Relaxed structures from a DFT study of P substituting for Si at the (101) twin boundary in MnP-type NiSi

They can include metastable forms and reference structures, such as a clean host or a free molecule. Learned potentials proposed many of the starting structures, and made any amorphous part.

A slab (112 Ni, 1 P and 111 Si atoms), relaxed in r2SCAN with the first 40 atoms held:
224
Lattice="6.6893 7.5588 0 -6.6893 7.5588 0 0 0 38.27" pbc="T T F"
Ni -0.835 4.032 16.086
Ni -0.835 11.591 16.086
Ni 2.51 3.987 16.232
Si -2.513 5.596 16.167
Si 0.843 5.596 16.166
Si 4.176 5.596 16.167
Ni 2.51 11.546 16.232
Si 0.843 13.155 16.166
Ni -5.717 7.916 16.297
Ni -2.641 7.917 16.297
Ni 0.972 7.916 16.297
Ni 4.048 7.916 16.297
Ni -2.233 2.606 17.647
Ni 0.563 2.605 17.648
Ni -2.233 10.165 17.647
Ni 0.563 10.163 17.648
Si -0.835 8.24 17.679
Si 5.854 8.24 17.679
Si -4.179 8.942 17.774
Si 2.51 8.942 17.774
Si -4.178 5.164 18.203
Si 2.511 5.164 18.203
Si -0.835 4.461 18.295
Ni -2.232 6.383 18.331
Ni 0.562 6.382 18.329
Ni 4.457 6.383 18.331
Si -0.835 12.02 18.295
Ni 0.562 13.941 18.329
Ni -2.638 4.144 19.686
Ni 0.971 4.143 19.681
Ni -2.638 11.704 19.686
Ni 0.971 11.702 19.681
Si 0.845 1.825 19.814
Ni -4.18 7.777 19.752
Ni 2.509 7.777 19.752
Si -2.514 9.383 19.81
Si 0.845 9.383 19.814
Si 4.175 9.383 19.81
Ni -0.833 7.823 19.89
Ni 5.856 7.823 19.89
Ni -0.836 3.484 6.493
Ni 2.509 3.481 6.496
Si -4.181 5.721 6.548
Si 2.511 5.722 6.548
Ni -5.85 7.28 6.548
Ni -2.512 7.28 6.548
Ni 0.842 7.28 6.548
Ni 4.18 7.28 6.548
Ni -0.836 11.04 6.493
Ni 2.509 11.039 6.496
Si -0.835 13.283 6.55
Si -0.836 5.726 6.551
Si -0.835 1.275 7.085
Si -4.182 8.833 7.094
Si -0.836 8.831 7.086
Si 2.51 8.833 7.094
Si -2.506 3.149 7.88
Si 0.835 3.148 7.88
Si -2.506 10.707 7.88
Si 0.835 10.706 7.88
Si -2.507 6.268 8.539
Si 0.837 6.268 8.538
Si 4.184 6.268 8.539
Si 0.836 13.827 8.538
Ni -0.835 4.717 8.748
Ni 2.51 4.717 8.747
Ni -0.835 12.275 8.748
Ni 2.509 12.276 8.747
Ni 0.831 0.975 8.788
Ni -2.503 8.534 8.788
Ni 0.832 8.534 8.788
Ni 4.188 8.534 8.788
Ni -4.181 6.922 10.15
Ni 2.51 6.922 10.15
Ni -2.508 3.211 10.177
Ni 0.836 3.211 10.177
Ni -0.835 6.92 10.155
Ni 5.854 6.92 10.156
Ni -2.508 10.77 10.177
Ni 0.836 10.77 10.177
Si -0.837 1.619 10.32
Si -4.181 9.183 10.303
Si -0.837 9.178 10.319
Si 2.509 9.183 10.303
Si -0.834 4.714 10.988
Si 2.511 4.719 10.983
Si -0.834 12.273 10.988
Si 2.511 12.278 10.983
Si -5.854 6.638 11.704
Si -2.505 6.638 11.704
Si 0.835 6.638 11.704
Si 4.184 6.638 11.704
Si 0.837 2.176 12.283
Si -2.505 9.734 12.283
Si 0.837 9.735 12.282
Si 4.184 9.734 12.283
Ni -4.18 8.158 12.445
Ni 2.51 8.158 12.445
Ni -0.834 8.156 12.487
Ni 5.856 8.156 12.487
Ni -2.512 4.431 12.55
Ni 0.845 4.431 12.551
Ni -2.512 11.989 12.55
Ni 0.845 11.99 12.551
Ni -0.836 2.787 13.848
Ni -0.836 10.346 13.848
Ni -4.18 10.383 13.854
Ni 2.509 10.383 13.854
Ni -5.858 6.643 13.975
Ni -2.504 6.643 13.975
Ni 0.832 6.643 13.975
Ni 4.186 6.643 13.975
Si -0.836 5.077 14.112
Si -0.836 12.636 14.112
Si -4.18 5.074 14.173
Si 2.51 5.074 14.173
Si -4.18 8.181 14.673
Si 2.51 8.181 14.673
Si -0.835 8.145 14.798
Si 5.854 8.145 14.798
Si 0.834 2.522 15.405
Si -2.506 10.081 15.405
Si 0.834 10.081 15.405
Si 4.183 10.081 15.405
Si -2.503 6.31 20.573
Si 0.834 6.306 20.569
Si 4.183 6.311 20.573
Si 0.834 13.867 20.57
Si -0.833 4.371 21.181
Si -0.834 11.932 21.178
Si 2.508 4.407 21.305
Si 2.508 11.968 21.302
Si -4.178 8.863 21.808
Si 2.509 8.861 21.807
Si -0.837 1.305 21.867
Si -0.835 8.864 21.865
Ni -2.505 2.869 22.009
Ni 0.832 2.869 22.005
Ni -2.502 10.428 22.009
Ni 0.832 10.43 22
Ni -4.182 6.612 22.123
Ni -0.83 6.574 22.13
Ni 2.503 6.61 22.125
Ni -0.834 14.135 22.128
Ni -5.845 8.219 23.435
Ni -2.508 8.215 23.436
Ni 0.843 8.215 23.434
Ni 4.173 8.215 23.435
Ni -0.83 4.373 23.495
Ni 2.506 4.374 23.536
Ni -0.829 11.936 23.491
Ni 2.506 11.936 23.532
Si -2.503 5.949 23.668
Si 4.181 5.949 23.667
Si 0.836 5.962 23.704
Si 0.837 13.525 23.694
Si -2.509 2.86 24.277
Si 0.835 2.858 24.273
Si -2.502 10.419 24.277
Si 0.834 10.415 24.264
Si -0.831 0.938 24.991
Si -4.182 8.502 24.996
Si -0.823 8.496 24.999
Si 2.498 8.502 25.001
Si -4.193 5.417 25.648
Si -0.828 5.399 25.648
Si -0.824 12.968 25.634
Si 2.499 5.407 25.661
Ni -0.832 3.146 25.841
Ni 2.505 3.149 25.847
Ni -5.855 6.996 25.831
Ni -2.504 6.994 25.753
Ni 0.834 6.981 25.84
Ni 4.177 6.993 25.752
Ni -0.821 10.71 25.836
Ni 2.493 10.713 25.841
Ni -2.522 4.763 27.18
Ni 4.2 4.762 27.18
Ni 0.837 12.351 27.233
Ni 0.837 4.772 27.251
Ni -4.174 8.48 27.253
Ni -0.813 8.47 27.265
Ni 2.489 8.47 27.262
Ni 5.85 8.479 27.253
Si 0.837 2.495 27.433
Si -2.481 10.078 27.426
Si 0.836 10.068 27.436
Si 4.157 10.079 27.423
Si -2.505 6.934 27.975
Si 4.179 6.934 27.973
Si -5.853 7.004 28.184
Si 0.836 6.975 28.194
Si -0.858 5.035 28.815
Si 2.532 5.035 28.815
Si -4.183 5.07 28.823
Si -0.832 12.628 28.82
Si -0.945 2.001 29.28
Si -0.901 9.535 29.328
Si 2.576 9.535 29.32
Si -4.073 9.56 29.282
Ni 0.836 3.451 29.513
Ni 0.839 11.042 29.498
Ni -2.539 3.61 29.604
Ni 5.642 7.275 29.649
Ni -2.478 11.168 29.602
Ni -1.049 7.233 29.66
Ni 2.72 7.233 29.657
Ni -3.97 7.273 29.652
Ni -0.423 5.089 31.006
Ni 2.097 5.087 31.006
Ni -0.411 12.707 31.008
Ni 2.079 12.703 31.012
Si -5.855 7.143 31.079
Si 0.839 7.082 31.069
Si -2.511 5.905 31.195
Si 4.181 5.912 31.201
Ni -0.363 1.601 31.312
Ni -4.66 9.158 31.312
Si -2.526 8.383 31.379
Si 4.192 8.381 31.381
Ni -0.368 9.05 31.365
Ni 2.035 9.061 31.354
P 0.835 3.428 31.837
Si 0.824 10.952 31.831

A slab (112 Ni and 112 Si atoms), relaxed in r2SCAN with the first 40 atoms held:
224
Lattice="6.6893 7.5588 0 -6.6893 7.5588 0 0 0 38.27" pbc="T T F"
Ni -0.835 4.032 16.086
Ni -0.835 11.591 16.086
Ni 2.51 3.987 16.232
Si -2.513 5.596 16.167
Si 0.843 5.596 16.166
Si 4.176 5.596 16.167
Ni 2.51 11.546 16.232
Si 0.843 13.155 16.166
Ni -5.717 7.916 16.297
Ni -2.641 7.917 16.297
Ni 0.972 7.916 16.297
Ni 4.048 7.916 16.297
Ni -2.233 2.606 17.647
Ni 0.563 2.605 17.648
Ni -2.233 10.165 17.647
Ni 0.563 10.163 17.648
Si -0.835 8.24 17.679
Si 5.854 8.24 17.679
Si -4.179 8.942 17.774
Si 2.51 8.942 17.774
Si -4.178 5.164 18.203
Si 2.511 5.164 18.203
Si -0.835 4.461 18.295
Ni -2.232 6.383 18.331
Ni 0.562 6.382 18.329
Ni 4.457 6.383 18.331
Si -0.835 12.02 18.295
Ni 0.562 13.941 18.329
Ni -2.638 4.144 19.686
Ni 0.971 4.143 19.681
Ni -2.638 11.704 19.686
Ni 0.971 11.702 19.681
Si 0.845 1.825 19.814
Ni -4.18 7.777 19.752
Ni 2.509 7.777 19.752
Si -2.514 9.383 19.81
Si 0.845 9.383 19.814
Si 4.175 9.383 19.81
Ni -0.833 7.823 19.89
Ni 5.856 7.823 19.89
Ni -0.836 3.479 6.494
Ni 2.509 3.477 6.497
Si -4.179 5.718 6.549
Si 2.509 5.718 6.549
Ni -5.849 7.276 6.548
Ni -2.511 7.277 6.549
Ni 0.84 7.276 6.548
Ni 4.178 7.277 6.549
Ni -0.836 11.038 6.494
Ni 2.509 11.036 6.497
Si -0.836 5.721 6.551
Si -0.836 13.281 6.551
Si -0.836 1.27 7.086
Si -4.181 8.829 7.095
Si -0.836 8.829 7.086
Si 2.508 8.829 7.095
Si -2.507 3.145 7.881
Si 0.835 3.144 7.88
Si -2.506 10.704 7.881
Si 0.835 10.703 7.88
Si -2.506 6.265 8.539
Si 0.836 6.265 8.539
Si 4.183 6.265 8.539
Si 0.837 13.824 8.539
Ni -0.835 4.713 8.749
Ni 2.509 4.714 8.748
Ni -0.835 12.272 8.749
Ni 2.509 12.273 8.748
Ni 0.831 0.972 8.789
Ni -2.503 8.53 8.789
Ni 0.831 8.53 8.789
Ni 4.187 8.53 8.789
Ni 2.509 6.92 10.15
Ni -2.508 3.208 10.178
Ni 0.835 3.208 10.178
Ni -4.18 6.919 10.15
Ni -0.836 6.917 10.156
Ni 5.854 6.917 10.156
Ni -2.508 10.767 10.178
Ni 0.835 10.767 10.178
Si -0.837 1.616 10.32
Si -4.181 9.181 10.304
Si -0.837 9.175 10.32
Si 2.508 9.181 10.304
Si -0.834 4.711 10.988
Si 2.511 4.717 10.983
Si -0.834 12.27 10.988
Si 2.511 12.276 10.984
Si -5.854 6.635 11.705
Si -2.505 6.636 11.705
Si 0.835 6.636 11.705
Si 4.184 6.636 11.705
Si 0.837 2.174 12.283
Si -2.505 9.732 12.283
Si 0.837 9.733 12.283
Si 4.184 9.732 12.284
Ni -4.18 8.156 12.446
Ni 2.51 8.155 12.446
Ni -0.834 8.154 12.488
Ni 5.856 8.154 12.488
Ni -2.512 4.429 12.551
Ni 0.845 4.429 12.551
Ni -2.512 11.988 12.551
Ni 0.845 11.988 12.551
Ni -0.836 2.786 13.849
Ni -0.836 10.345 13.848
Ni -4.181 10.382 13.854
Ni 2.509 10.382 13.854
Ni -5.858 6.642 13.975
Ni -2.504 6.642 13.975
Ni 0.832 6.642 13.976
Ni 4.185 6.642 13.975
Si -0.836 5.076 14.112
Si -0.836 12.635 14.112
Si -4.18 5.073 14.173
Si 2.51 5.074 14.173
Si -4.18 8.181 14.674
Si 2.51 8.18 14.674
Si -0.835 8.145 14.798
Si 5.854 8.145 14.798
Si 0.834 2.522 15.406
Si -2.506 10.08 15.405
Si 0.834 10.08 15.405
Si 4.183 10.08 15.405
Si -2.505 6.31 20.571
Si 0.831 6.308 20.57
Si 4.185 6.312 20.573
Si 0.837 13.867 20.569
Si -0.834 4.373 21.18
Si -0.833 11.933 21.178
Si 2.508 4.41 21.303
Si 2.508 11.968 21.303
Si -4.173 8.864 21.809
Si 2.504 8.865 21.807
Si -0.828 1.308 21.866
Si -0.843 8.866 21.867
Ni -2.503 2.87 22.002
Ni 0.836 2.872 22.005
Ni -2.504 10.432 22.016
Ni 0.828 10.431 22.004
Ni -4.179 6.613 22.125
Ni -0.837 6.578 22.13
Ni 2.501 6.615 22.122
Ni -0.828 14.138 22.127
Ni -5.828 8.222 23.44
Ni 0.827 8.221 23.44
Ni 4.178 8.217 23.422
Ni -0.833 4.381 23.493
Ni 2.504 4.38 23.533
Ni -2.512 8.225 23.451
Ni -0.826 11.938 23.49
Ni 2.51 11.94 23.533
Si 4.185 5.949 23.657
Si -2.506 5.962 23.681
Si 0.834 5.968 23.694
Si 0.84 13.527 23.694
Si -2.507 2.858 24.262
Si 0.843 2.864 24.273
Si -2.505 10.429 24.289
Si 0.827 10.422 24.272
Si -0.824 0.939 24.975
Si -4.18 8.51 25.033
Si -0.833 8.504 25.028
Si 2.5 8.504 24.979
Si -4.184 5.422 25.648
Si -0.833 5.415 25.635
Si -0.825 12.964 25.636
Si 2.497 5.413 25.651
Ni 4.182 6.994 25.735
Ni -0.833 3.155 25.824
Ni -5.851 6.996 25.832
Ni -2.508 7.004 25.786
Ni 0.831 6.996 25.833
Ni 2.505 10.717 25.83
Ni 2.502 3.157 25.859
Ni -0.829 10.712 25.854
Ni 4.184 4.731 27.185
Ni -2.505 4.784 27.188
Ni 0.818 4.794 27.22
Ni 2.505 8.473 27.23
Ni 5.861 8.473 27.231
Ni 0.855 12.352 27.219
Ni -4.195 8.501 27.308
Ni -0.819 8.501 27.308
Si 0.827 2.515 27.423
Si 0.847 10.073 27.423
Si 4.183 10.084 27.383
Si -2.507 10.063 27.482
Si 4.183 6.918 27.94
Si -2.507 6.968 28.029
Si -5.862 6.996 28.183
Si 0.847 6.997 28.184
Si 2.508 5.036 28.775
Si -4.171 5.091 28.813
Si -0.843 5.091 28.814
Si -0.832 12.594 28.775
Si -0.953 1.978 29.258
Si 2.627 9.537 29.258
Si -4.205 9.57 29.429
Si -0.812 9.571 29.427
Ni 0.757 3.501 29.475
Ni 0.918 11.059 29.475
Ni -2.508 3.643 29.587
Ni 2.738 7.249 29.611
Ni 5.625 7.25 29.612
Ni -2.509 11.129 29.603
Ni -4.003 7.257 29.687
Ni -1.013 7.258 29.688
Si -2.508 5.791 30.883
Ni -0.371 5.13 31.039
Ni 2.137 5.108 30.956
Ni -0.463 12.666 30.956
Ni 2.045 12.687 31.039
Si -5.925 7.073 31.067
Si 0.909 7.074 31.067
Si 4.182 5.962 31.241
Ni -0.365 1.556 31.28
Ni 2.039 9.115 31.279
Si -2.508 9.374 31.302
Si 4.182 8.368 31.39
Ni -4.654 8.927 31.518
Ni -0.362 8.928 31.516
Si 0.99 3.337 31.787
Si 0.683 10.894 31.786
